Relaxed structures: Fm-3m Th(110) on 4H SiC(11-20)

6 cells of Th(110) on 2 of SiC(11-20), with [001] along [0001]; the film is strained by +0.2% and +0.0% in the plane and +0.5% along its normal. The learned potential PET-MAD placed the film on the substrate, for up to three pairs of terminations. DFT then relaxed up to 6 Å on each side of the interface, with the rest of the substrate held and the rest of the film rigid, and the same atoms of each slab alone.

The interface (C96Si96Th42), relaxed in r2SCAN+rVV10:
234
Lattice="0 10.0628 0 -10.6485 0 0 0 0 43.2" pbc="T T F"
C -8.004 1.851 6.894
C -2.679 1.851 6.894
C -7.97 6.88 6.898
C -2.646 6.88 6.898
C -9.747 4.351 6.976
C -4.423 4.351 6.976
C -6.23 9.383 6.977
C -0.906 9.383 6.977
Si -7.798 0.123 7.136
Si -2.474 0.123 7.136
Si -8.181 5.153 7.139
Si -2.856 5.153 7.139
Si -9.568 2.62 7.163
Si -4.244 2.62 7.163
Si -6.407 7.652 7.165
Si -1.083 7.652 7.165
C -5.346 1.866 8.432
C -0.022 1.866 8.432
Si -7.104 2.509 8.385
Si -1.78 2.509 8.385
C -7.098 4.388 8.43
C -1.774 4.388 8.43
Si -5.347 5.022 8.411
Si -0.023 5.022 8.411
C -10.628 6.898 8.432
C -5.304 6.898 8.432
Si -8.872 7.544 8.386
Si -3.547 7.544 8.386
C -8.879 9.423 8.429
C -3.555 9.423 8.429
Si -10.631 10.053 8.413
Si -5.307 10.053 8.413
C -7.984 1.886 9.97
C -2.659 1.886 9.97
Si -9.764 2.518 10.001
Si -4.44 2.518 10.001
C -9.777 4.41 9.982
C -4.453 4.41 9.982
Si -8 5.029 9.997
Si -2.675 5.029 9.997
C -7.991 6.919 9.969
C -2.666 6.919 9.969
Si -6.21 7.549 10.001
Si -0.886 7.549 10.001
C -6.199 9.441 9.985
C -0.874 9.441 9.985
Si -7.976 10.06 9.997
Si -2.652 10.06 9.997
C -5.327 1.882 11.521
C -0.003 1.882 11.521
Si -7.102 2.513 11.514
Si -1.778 2.513 11.514
C -7.101 4.406 11.518
C -1.777 4.406 11.518
Si -5.327 5.027 11.52
Si -0.003 5.027 11.52
C -10.647 6.913 11.521
C -5.323 6.913 11.521
Si -8.872 7.545 11.514
Si -3.548 7.545 11.514
C -8.872 9.437 11.518
C -3.548 9.437 11.518
Si -10.646 10.059 11.521
Si -5.322 10.059 11.521
C -7.986 1.884 13.055
C -2.662 1.884 13.055
Si -9.761 2.515 13.055
Si -4.437 2.515 13.055
C -9.761 4.407 13.055
C -4.437 4.407 13.055
Si -7.986 5.03 13.055
Si -2.662 5.03 13.055
C -7.986 6.916 13.055
C -2.662 6.916 13.055
Si -6.212 7.546 13.055
Si -0.887 7.546 13.055
C -6.212 9.438 13.055
C -0.887 9.438 13.055
Si -7.986 10.062 13.055
Si -2.662 10.062 13.055
C -5.324 1.884 14.592
C 0 1.884 14.592
Si -7.099 2.515 14.592
Si -1.775 2.515 14.592
C -7.099 4.407 14.592
C -1.775 4.407 14.592
Si -5.324 5.03 14.592
Si 0 5.03 14.592
C -5.324 6.916 14.592
C 0 6.916 14.592
Si -8.874 7.546 14.592
Si -3.549 7.546 14.592
C -8.874 9.438 14.592
C -3.549 9.438 14.592
Si -5.324 10.062 14.592
Si 0 10.062 14.592
C -7.986 1.884 16.129
C -2.662 1.884 16.129
Si -9.761 2.515 16.129
Si -4.437 2.515 16.129
C -9.761 4.407 16.129
C -4.437 4.407 16.129
Si -7.986 5.03 16.129
Si -2.662 5.03 16.129
C -7.986 6.916 16.129
C -2.662 6.916 16.129
Si -6.212 7.546 16.129
Si -0.887 7.546 16.129
C -6.212 9.438 16.129
C -0.887 9.438 16.129
Si -7.986 10.062 16.129
Si -2.662 10.062 16.129
C -5.324 1.884 17.666
C 0 1.884 17.666
Si -7.099 2.515 17.666
Si -1.775 2.515 17.666
C -7.099 4.407 17.666
C -1.775 4.407 17.666
Si -5.324 5.03 17.666
Si 0 5.03 17.666
C -5.324 6.916 17.666
C 0 6.916 17.666
Si -8.874 7.546 17.666
Si -3.549 7.546 17.666
C -8.874 9.438 17.666
C -3.549 9.438 17.666
Si -5.324 10.062 17.666
Si 0 10.062 17.666
C -7.989 1.883 19.185
C -2.66 1.882 19.184
Si -9.758 2.517 19.201
Si -4.432 2.518 19.181
C -9.765 4.412 19.222
C -4.438 4.409 19.199
Si -7.99 5.031 19.22
Si -2.66 5.031 19.209
C -7.989 6.912 19.216
C -2.658 6.914 19.198
Si -6.215 7.543 19.216
Si -0.882 7.548 19.226
C -6.214 9.432 19.191
C -0.884 9.441 19.219
Si -7.987 10.058 19.188
Si -2.657 10.059 19.202
C -10.64 1.89 20.741
C -5.322 1.879 20.691
Si -7.091 2.52 20.701
Si -1.757 2.518 20.696
Si -5.338 5.038 20.732
Si -3.553 7.541 20.724
C -8.878 9.42 20.708
C -3.539 9.429 20.737
Si -5.311 10.053 20.712
Si -10.644 0.001 20.762
C -7.112 4.407 20.772
C -1.769 4.406 20.752
Si -10.647 5.045 20.778
C -5.334 6.916 20.769
C -0.001 6.929 20.795
Si -8.867 7.531 20.771
C -8.002 1.866 22.199
C -2.674 1.859 22.188
Si -4.414 2.526 22.196
C -4.429 4.4 22.23
C -2.648 6.899 22.237
C -6.207 9.412 22.229
Si -7.963 10.045 22.201
Si -9.761 2.56 22.281
Si -2.666 5.021 22.304
C -7.981 6.888 22.344
Si -2.682 10.049 22.298
C -9.768 4.444 22.35
Si -7.978 5.012 22.372
Si -6.212 7.526 22.356
Si -0.88 7.553 22.372
C -0.893 9.46 22.351
Si -1.764 2.535 23.623
Si -5.325 0.044 23.729
C -5.262 1.879 23.662
Si -7.012 2.424 23.668
Si -3.605 7.517 23.705
C -8.845 9.418 23.662
Si -10.472 0.174 23.789
C -10.61 2.026 23.845
Si -5.293 4.964 23.8
C -3.588 9.387 23.816
C -7.089 4.321 23.926
C -1.871 4.409 23.87
Si -0.12 5.073 23.906
C -5.337 6.862 23.941
Si -8.934 7.551 23.865
C -0.096 6.984 23.998
Th -1.71 8.996 25.48
Th -8.888 3.179 25.669
Th -7.9 9.76 25.75
Th -4.999 2.709 25.878
Th -3.211 5.71 26.083
Th -6.882 6.129 26.086
Th -1.394 3.137 26.227
Th -4.811 8.766 26.224
Th -10.097 6.45 26.561
Th -10.219 0.846 28.004
Th -6.486 0.917 28.211
Th -2.999 0.925 28.186
Th -4.693 3.841 29.22
Th -1.373 8.154 29.243
Th -8.319 3.742 29.311
Th -8.329 8.293 29.314
Th -1.156 3.731 29.505
Th -4.84 8.14 29.546
Th -10.13 0.944 31.317
Th -6.58 0.944 31.317
Th -3.031 0.944 31.317
Th -10.13 5.976 31.317
Th -6.58 5.976 31.317
Th -3.031 5.976 31.317
Th -8.347 3.461 33.002
Th -4.797 3.461 33.002
Th -1.247 3.461 33.002
Th -8.347 8.492 33.002
Th -4.797 8.492 33.002
Th -1.247 8.492 33.002
Th -10.114 0.951 34.724
Th -6.565 0.951 34.724
Th -3.015 0.951 34.724
Th -10.114 5.982 34.724
Th -6.565 5.982 34.724
Th -3.015 5.982 34.724
Th -8.334 3.478 36.323
Th -4.785 3.478 36.323
Th -1.235 3.478 36.323
Th -8.334 8.509 36.323
Th -4.785 8.509 36.323
Th -1.235 8.509 36.323

The strained slab of Fm-3m Th(110) alone (Th42), relaxed in r2SCAN+rVV10:
42
Lattice="0 10.0628 0 -10.6485 0 0 0 0 23.04" pbc="T T F"
Th -8.278 3.382 6.297
Th -4.73 3.377 6.299
Th -1.179 3.383 6.298
Th -8.263 8.464 6.293
Th -4.713 8.469 6.292
Th -1.165 8.462 6.293
Th -10.055 0.9 7.925
Th -6.505 0.899 7.924
Th -2.956 0.9 7.924
Th -10.055 5.913 7.91
Th -6.505 5.915 7.912
Th -2.956 5.913 7.912
Th -8.281 3.413 9.766
Th -4.732 3.413 9.767
Th -1.182 3.413 9.767
Th -8.295 8.433 9.757
Th -4.745 8.434 9.756
Th -1.196 8.433 9.756
Th -10.036 0.891 11.531
Th -6.487 0.891 11.531
Th -2.937 0.891 11.531
Th -10.036 5.923 11.531
Th -6.487 5.923 11.531
Th -2.937 5.923 11.531
Th -8.253 3.408 13.215
Th -4.704 3.408 13.215
Th -1.154 3.408 13.215
Th -8.253 8.439 13.215
Th -4.704 8.439 13.215
Th -1.154 8.439 13.215
Th -10.021 0.898 14.938
Th -6.471 0.898 14.938
Th -2.922 0.898 14.938
Th -10.021 5.93 14.938
Th -6.471 5.93 14.938
Th -2.922 5.93 14.938
Th -8.241 3.425 16.537
Th -4.691 3.425 16.537
Th -1.142 3.425 16.537
Th -8.241 8.456 16.537
Th -4.691 8.456 16.537
Th -1.142 8.456 16.537
